Relaxed structures: Pm-3m TiRe(110) on Pnma NiGe(101)

6 cells of TiRe(110) on 3 of NiGe(101), with [1-10] along [1-1-1]; the film is strained by +1.6% and −2.4% in the plane and +0.6% along its normal. The learned potential PET-MAD placed the film on the substrate, for up to three pairs of terminations. DFT then relaxed up to 6 Å on each side of the interface, with the rest of the substrate held and the rest of the film rigid, and the same atoms of each slab alone.

The interface (36 Ge, 36 Ni, 36 Re and 36 Ti atoms), relaxed in r2SCAN+rVV10:
144
Lattice="3.4257 7.8502 0 -10.2771 0 0 0 0 38.4" pbc="T T F"
Ge -5.997 4.12 7.469
Ge -2.571 4.12 7.469
Ge 0.855 4.12 7.469
Ge -9.418 0.811 8.059
Ge -5.993 0.811 8.059
Ge -2.567 0.811 8.059
Ni -7.706 2.486 8.214
Ni -4.28 2.486 8.214
Ni -0.855 2.486 8.214
Ni -5.995 6.335 8.385
Ni -2.569 6.335 8.385
Ni 0.857 6.335 8.385
Ni -7.708 0.154 9.671
Ni -4.282 0.154 9.671
Ni -0.856 0.154 9.671
Ni -5.996 3.997 9.808
Ni -2.57 3.997 9.808
Ni 0.855 3.997 9.808
Ge -7.709 5.662 9.809
Ge -4.283 5.662 9.809
Ge -0.857 5.662 9.809
Ge -7.709 2.457 10.508
Ge -4.283 2.457 10.508
Ge -0.858 2.457 10.508
Ge -9.42 0.367 11.324
Ge -5.994 0.367 11.324
Ge -2.568 0.367 11.324
Ge -5.993 5.027 12.018
Ge -2.567 5.027 12.018
Ge 0.859 5.027 12.018
Ni -4.279 6.677 12.094
Ni -0.853 6.677 12.094
Ni 2.573 6.677 12.094
Ni -5.995 2.706 12.156
Ni -2.569 2.706 12.156
Ni 0.856 2.706 12.156
Ni -2.581 0.426 13.585
Ni -9.383 0.488 13.633
Ni -6.004 0.478 13.608
Ge -7.687 2.176 13.707
Ni -0.855 4.434 13.682
Ni -7.708 4.533 13.658
Ni -4.285 4.461 13.687
Ge -4.211 2.115 13.788
Ge -0.93 2.087 13.795
Ge -4.218 6.794 14.413
Ge -0.891 6.784 14.38
Ge 2.534 6.86 14.47
Ge 0.773 4.666 15.421
Ge -5.938 4.797 15.395
Ge -2.568 4.756 15.364
Ge -5.867 1.592 15.777
Ge -9.433 1.66 15.77
Ni -7.665 3.247 15.806
Ni -3.943 2.984 16.027
Ni -1.183 2.964 16.032
Ni 0.669 7.04 16.033
Ni -5.886 7.203 15.997
Ni -2.499 7.06 16.125
Ni -7.562 0.961 17.271
Ge -2.594 1.438 17.414
Ge 2.449 7.213 17.467
Ni -6.439 5.357 17.715
Ge -4.341 6.617 17.685
Ni -2.7 4.885 17.762
Ni 1.349 5.097 17.754
Ge -0.771 6.567 17.829
Ni -4.934 1.11 17.871
Ni 0.206 1.289 17.96
Ge -4.984 3.655 17.982
Ge -7.762 3.031 18.08
Ge -0.551 3.67 18.139
Ti -8.62 0.413 19.9
Re -3.494 0.374 19.942
Re -6.347 1.741 19.875
Re -4.601 5.548 19.891
Re 2.828 6.91 19.921
Ti -2.425 7.002 19.875
Ti -1.24 1.65 20.013
Re 1.013 3.048 20.032
Ti -3.971 2.906 20.133
Ti -6.893 4.357 20.096
Re -1.858 4.363 20.129
Ti 0.481 5.667 20.078
Re -3.788 7.596 22.115
Ti -4.935 1.014 22.177
Re 0.223 1.038 22.168
Ti -7.781 2.348 22.188
Re -2.627 2.34 22.223
Re -5.49 3.651 22.196
Ti -0.35 3.66 22.246
Ti -3.228 4.994 22.241
Re 1.925 4.99 22.213
Ti -6.054 6.3 22.176
Re -0.942 6.296 22.179
Ti 1.368 7.583 22.204
Ti -8.633 0.393 24.384
Re -3.502 0.392 24.406
Re -6.358 1.7 24.403
Ti -1.21 1.693 24.41
Ti -4.081 3.006 24.403
Re 1.077 3.005 24.416
Ti -6.923 4.319 24.4
Re -1.786 4.32 24.424
Re -4.644 5.633 24.407
Ti 0.502 5.631 24.414
Ti -2.361 6.943 24.395
Re 2.789 6.935 24.41
Ti -4.93 1.046 26.608
Re 0.21 1.045 26.599
Ti -7.785 2.354 26.608
Re -2.644 2.353 26.599
Re -5.499 3.661 26.599
Ti -0.362 3.663 26.608
Ti -3.217 4.971 26.608
Re 1.923 4.97 26.599
Ti -6.072 6.279 26.608
Re -0.932 6.278 26.599
Re -3.786 7.587 26.599
Ti 1.351 7.588 26.608
Ti -8.639 0.39 28.771
Re -3.5 0.39 28.824
Re -6.355 1.698 28.824
Ti -1.217 1.699 28.771
Ti -4.071 3.007 28.771
Re 1.067 3.007 28.824
Ti -6.926 4.316 28.771
Re -1.787 4.315 28.824
Re -4.642 5.623 28.824
Ti 0.496 5.624 28.771
Ti -2.359 6.932 28.771
Re 2.78 6.932 28.824
Re 0.212 1.043 30.89
Re -2.643 2.351 30.89
Re -5.498 3.66 30.89
Re 1.925 4.968 30.89
Re -0.93 6.276 30.89
Re -3.785 7.585 30.89
Ti -4.925 1.046 30.984
Ti -7.78 2.354 30.984
Ti -0.358 3.663 30.984
Ti -3.212 4.971 30.984
Ti -6.067 6.279 30.984
Ti 1.355 7.588 30.984

The strained slab of Pm-3m TiRe(110) alone (36 Re and 36 Ti atoms), relaxed in r2SCAN+rVV10:
72
Lattice="3.4257 7.8502 0 -10.2771 0 0 0 0 24" pbc="T T F"
Ti -8.638 0.422 6.546
Re -3.494 0.418 6.535
Re -6.364 1.734 6.534
Ti -1.22 1.729 6.547
Ti -4.071 3.039 6.547
Re 1.073 3.034 6.535
Ti -6.93 4.346 6.547
Re -1.796 4.351 6.535
Re -4.636 5.652 6.535
Ti 0.497 5.656 6.547
Ti -2.362 6.963 6.547
Re 2.771 6.968 6.534
Ti -4.93 1.076 8.702
Re 0.209 1.076 8.688
Ti -7.785 2.384 8.7
Re -2.646 2.384 8.688
Re -5.501 3.693 8.688
Ti -0.362 3.693 8.702
Ti -3.217 5.001 8.701
Re 1.922 5.001 8.688
Ti -6.072 6.31 8.702
Re -0.933 6.309 8.688
Re -3.788 7.618 8.688
Ti 1.351 7.618 8.701
Ti -8.641 0.422 10.902
Re -3.503 0.422 10.901
Re -6.357 1.73 10.9
Ti -1.219 1.73 10.902
Ti -4.074 3.039 10.902
Re 1.065 3.038 10.9
Ti -6.928 4.347 10.902
Re -1.79 4.347 10.9
Re -4.645 5.655 10.9
Ti 0.494 5.655 10.902
Ti -2.361 6.963 10.902
Re 2.778 6.963 10.9
Ti -4.93 1.076 13.101
Re 0.21 1.075 13.092
Ti -7.785 2.385 13.101
Re -2.645 2.383 13.092
Re -5.5 3.692 13.092
Ti -0.363 3.693 13.101
Ti -3.218 5.001 13.101
Re 1.923 5 13.092
Ti -6.072 6.31 13.101
Re -0.932 6.309 13.092
Re -3.787 7.617 13.092
Ti 1.35 7.618 13.101
Ti -8.64 0.421 15.265
Re -3.501 0.42 15.317
Re -6.356 1.729 15.317
Ti -1.217 1.729 15.265
Ti -4.072 3.037 15.265
Re 1.067 3.037 15.317
Ti -6.927 4.346 15.265
Re -1.788 4.346 15.317
Re -4.643 5.654 15.317
Ti 0.496 5.654 15.265
Ti -2.359 6.963 15.265
Re 2.78 6.962 15.317
Re 0.211 1.073 17.383
Re -2.644 2.382 17.383
Re -5.499 3.69 17.383
Re 1.924 4.998 17.383
Re -0.931 6.307 17.383
Re -3.786 7.615 17.383
Ti -4.926 1.076 17.477
Ti -7.781 2.385 17.477
Ti -0.358 3.693 17.477
Ti -3.213 5.001 17.477
Ti -6.068 6.31 17.477
Ti 1.355 7.618 17.477

The interface (36 Ge, 36 Ni, 36 Re and 36 Ti atoms), relaxed in r2SCAN+rVV10:
144
Lattice="3.4257 7.8502 0 -10.2771 0 0 0 0 38.4" pbc="T T F"
Ge -7.71 1.438 7.624
Ge -4.284 1.438 7.624
Ge -0.858 1.438 7.624
Ni -7.707 3.746 7.759
Ni -4.281 3.746 7.759
Ni -0.855 3.746 7.759
Ni -5.999 7.663 7.809
Ni -2.574 7.663 7.809
Ni 0.852 7.663 7.809
Ge -4.285 6.05 8.254
Ge -0.859 6.05 8.254
Ge 2.567 6.05 8.254
Ge -5.992 3.99 9.245
Ge -2.567 3.99 9.245
Ge 0.859 3.99 9.245
Ge -9.419 0.804 9.89
Ge -5.993 0.804 9.89
Ge -2.568 0.804 9.89
Ni -7.706 2.419 10.039
Ni -4.28 2.419 10.039
Ni -0.855 2.419 10.039
Ni -5.997 6.31 10.056
Ni -2.571 6.31 10.056
Ni 0.855 6.31 10.056
Ni -7.709 0.187 11.509
Ni -4.283 0.187 11.509
Ni -0.857 0.187 11.509
Ni -5.995 4.065 11.57
Ni -2.57 4.065 11.57
Ni 0.856 4.065 11.57
Ge -7.709 5.719 11.62
Ge -4.283 5.719 11.62
Ge -0.857 5.719 11.62
Ge -7.709 2.523 12.333
Ge -4.284 2.523 12.333
Ge -0.858 2.523 12.333
Ge -5.977 0.442 13.087
Ge -9.447 0.445 13.159
Ge -2.556 0.446 13.158
Ge -6.048 5.102 13.835
Ge -2.496 5.09 13.827
Ge 0.863 5.105 13.845
Ni -4.271 6.726 13.776
Ni -6.004 2.788 13.935
Ni -2.55 2.786 13.96
Ni 0.848 2.791 13.989
Ni -0.827 6.757 13.954
Ni 2.549 6.768 14.018
Ni -4.246 4.523 15.347
Ni -5.951 0.523 15.353
Ni -9.442 0.583 15.488
Ni -2.542 0.565 15.491
Ge -7.7 2.207 15.538
Ge -4.271 2.213 15.507
Ni -7.765 4.564 15.525
Ni -0.802 4.573 15.523
Ge -0.851 2.245 15.598
Ge -4.228 6.827 15.995
Ge -0.869 6.845 16.307
Ge 2.641 6.914 16.427
Ge -5.952 4.944 17.084
Ge -2.617 4.75 17.373
Ge 1.01 4.79 17.526
Ge -5.947 1.406 17.561
Ge -2.678 1.711 17.677
Ni -7.357 3.192 17.713
Ni -4.51 3.26 17.686
Ni -0.826 3.255 17.747
Ni -2.753 7.075 17.704
Ge -9.283 1.616 17.837
Ni -5.545 7.11 17.802
Ni 0.813 7.232 17.872
Re -7.68 0.861 19.68
Re -6.03 4.82 19.686
Re -3.023 3.491 19.75
Ti -0.835 4.916 19.828
Ti -3.741 6.091 19.754
Re -1.367 7.462 19.768
Ti -5.385 2.245 19.923
Ti -8.316 3.495 19.923
Re 1.447 6.091 19.907
Ti -6.641 7.416 19.909
Re -0.334 2.215 19.959
Ti -2.531 0.859 20.095
Ti -6.269 0.227 21.993
Re -6.824 2.852 22.023
Ti -4.535 4.188 22.002
Re -2.261 5.48 22.002
Re -5.104 6.766 21.987
Re -1.097 0.21 22.114
Ti -9.092 1.521 22.066
Re -3.985 1.556 22.07
Ti -1.694 2.887 22.113
Re 0.585 4.162 22.058
Ti -7.379 5.443 22.083
Ti 0.01 6.761 22.107
Ti -5.396 2.2 24.242
Ti -3.681 6.127 24.238
Re -7.671 0.881 24.255
Ti -2.543 0.899 24.278
Re -0.246 2.192 24.285
Ti -8.238 3.492 24.261
Re -3.114 3.524 24.267
Re -5.955 4.806 24.265
Ti -0.83 4.823 24.275
Re 1.459 6.116 24.291
Ti -6.52 7.416 24.262
Re -1.409 7.438 24.27
Ti -6.244 0.239 26.466
Re -1.104 0.238 26.457
Ti -9.099 1.547 26.466
Re -3.959 1.546 26.457
Re -6.813 2.855 26.457
Ti -1.676 2.856 26.466
Ti -4.531 4.164 26.466
Re 0.609 4.163 26.457
Ti -7.386 5.472 26.466
Re -2.246 5.471 26.457
Re -5.101 6.78 26.457
Ti 0.036 6.781 26.466
Ti -2.531 0.892 28.63
Ti -5.386 2.2 28.63
Ti -8.24 3.509 28.63
Ti -0.818 4.817 28.63
Ti -3.673 6.125 28.63
Ti -6.528 7.434 28.63
Re -7.669 0.891 28.683
Re -0.247 2.2 28.683
Re -3.102 3.508 28.683
Re -5.957 4.817 28.683
Re 1.466 6.125 28.683
Re -1.389 7.433 28.683
Re -1.103 0.236 30.748
Re -3.957 1.544 30.748
Re -6.812 2.853 30.748
Re 0.61 4.161 30.748
Re -2.245 5.469 30.748
Re -5.099 6.778 30.748
Ti -6.24 0.239 30.842
Ti -9.094 1.547 30.842
Ti -1.672 2.856 30.842
Ti -4.527 4.164 30.842
Ti -7.381 5.472 30.842
Ti 0.041 6.781 30.842
